Relaxed structures: NaAcPo2

Films of NaAcPo2 with (11-20) faces were cut to different thicknesses. Each has the bulk's composition, and bare surfaces. Indices refer to the conventional cell of the ordered crystal (R-3m). On the cubic axes of the simpler crystal in which Na and Ac aren't told apart, (11-20) is of the type {110}. The in-plane lattice was held at the bulk's, and all atoms relaxed.

The (11-20) surface of NaAcPo2 (R-3m), 4.8 Å film, relaxed in HSE06 (VASP):
8
Lattice="8.2021 0.0218 0 -2.8901 7.8895 0 0 0 15.402" pbc="T T F"
Po 1.415 1.882 6.276
Po 3.897 6.03 6.276
Ac 4.101 0.011 6.99
Na -1.445 3.945 7.027
Na 0 0 8.375
Ac 2.656 3.956 8.412
Po 5.342 2.085 9.126
Po -0.03 5.827 9.126

The (11-20) surface of NaAcPo2 (R-3m), 4.8 Å film, relaxed in PBEsol (VASP):
8
Lattice="8.0632 0.0001 0 -2.8619 7.8126 0 0 0 15.402" pbc="T T F"
Po 1.361 1.864 6.293
Po 3.84 5.948 6.293
Ac 4.032 0 6.968
Na -1.431 3.906 6.963
Na 0 0 8.439
Ac 2.601 3.906 8.434
Po 5.271 2.042 9.109
Po -0.07 5.771 9.109

The (11-20) surface of NaAcPo2 (R-3m), 4.8 Å film, relaxed in r2SCAN (VASP):
8
Lattice="8.2086 0.0198 0 -2.8943 7.9011 0 0 0 15.402" pbc="T T F"
Po 1.397 1.891 6.294
Po 3.917 6.03 6.294
Ac 4.104 0.01 6.966
Na -1.447 3.951 7.005
Na 0 0 8.397
Ac 2.657 3.96 8.436
Po 5.365 2.08 9.108
Po -0.05 5.841 9.108

The (11-20) surface of NaAcPo2 (R-3m), 7.2 Å film, relaxed in HSE06 (VASP):
12
Lattice="8.2021 0.0218 0 -2.8901 7.8895 0 0 0 17.804" pbc="T T F"
Po 1.464 1.922 6.425
Po 3.848 5.99 6.425
Ac 4.101 0.011 6.674
Na -1.445 3.945 6.673
Na 0 0 8.902
Po 5.509 1.997 8.902
Ac 2.656 3.956 8.902
Po -0.197 5.914 8.902
Ac 4.101 0.011 11.13
Na -1.445 3.945 11.131
Po 1.464 1.922 11.379
Po 3.848 5.99 11.379

The (11-20) surface of NaAcPo2 (R-3m), 7.2 Å film, relaxed in PBEsol (VASP):
12
Lattice="8.0632 0.0001 0 -2.8619 7.8126 0 0 0 17.804" pbc="T T F"
Po 1.41 1.902 6.442
Po 3.791 5.91 6.442
Na -1.431 3.906 6.636
Ac 4.032 0 6.685
Na 0 0 8.902
Po 5.427 1.963 8.902
Ac 2.601 3.906 8.902
Po -0.226 5.85 8.902
Ac 4.032 0 11.119
Na -1.431 3.906 11.168
Po 1.41 1.902 11.362
Po 3.791 5.91 11.362

The (11-20) surface of NaAcPo2 (R-3m), 7.2 Å film, relaxed in r2SCAN (VASP):
12
Lattice="8.2086 0.0198 0 -2.8943 7.9011 0 0 0 17.804" pbc="T T F"
Po 1.449 1.924 6.424
Po 3.865 5.997 6.424
Ac 4.104 0.01 6.656
Na -1.447 3.951 6.681
Na 0 0 8.902
Po 5.517 1.993 8.902
Ac 2.657 3.96 8.902
Po -0.203 5.928 8.902
Ac 4.104 0.01 11.148
Na -1.447 3.951 11.123
Po 1.449 1.924 11.38
Po 3.865 5.997 11.38

The (11-20) surface of NaAcPo2 (R-3m), 9.6 Å film, relaxed in HSE06 (VASP):
16
Lattice="8.2021 0.0218 0 -2.8901 7.8895 0 0 0 20.2061" pbc="T T F"
Po 1.449 1.913 6.314
Po 3.863 5.998 6.314
Ac 4.101 0.011 6.803
Na -1.445 3.945 6.841
Na 0 0 8.503
Ac 2.656 3.956 8.633
Po 5.459 1.998 8.997
Po -0.147 5.914 8.997
Po 1.298 1.969 11.209
Po 4.014 5.943 11.209
Ac 4.101 0.011 11.573
Na -1.445 3.945 11.703
Na 0 0 13.365
Ac 2.656 3.956 13.403
Po 5.308 2.053 13.892
Po 0.004 5.858 13.892

The (11-20) surface of NaAcPo2 (R-3m), 9.6 Å film, relaxed in PBEsol (VASP):
16
Lattice="8.0632 0.0001 0 -2.8619 7.8126 0 0 0 20.2061" pbc="T T F"
Po 1.403 1.89 6.337
Po 3.798 5.923 6.337
Ac 4.032 0 6.833
Na -1.431 3.906 6.802
Na 0 0 8.556
Ac 2.601 3.906 8.652
Po 5.383 1.966 9.022
Po -0.181 5.847 9.022
Po 1.249 1.94 11.184
Po 3.952 5.872 11.184
Ac 4.032 0 11.554
Na -1.431 3.906 11.65
Na 0 0 13.404
Ac 2.601 3.906 13.373
Po 5.229 2.017 13.869
Po -0.028 5.796 13.869

The (11-20) surface of NaAcPo2 (R-3m), 9.6 Å film, relaxed in r2SCAN (VASP):
16
Lattice="8.2086 0.0198 0 -2.8943 7.9011 0 0 0 20.2061" pbc="T T F"
Po 1.424 1.908 6.329
Po 3.891 6.013 6.329
Ac 4.104 0.01 6.773
Na -1.447 3.951 6.826
Na 0 0 8.559
Ac 2.657 3.96 8.635
Po 5.468 1.994 8.981
Po -0.154 5.927 8.981
Po 1.294 1.976 11.225
Po 4.021 5.945 11.225
Ac 4.104 0.01 11.571
Na -1.447 3.951 11.647
Na 0 0 13.38
Ac 2.657 3.96 13.433
Po 5.338 2.063 13.877
Po -0.024 5.858 13.877
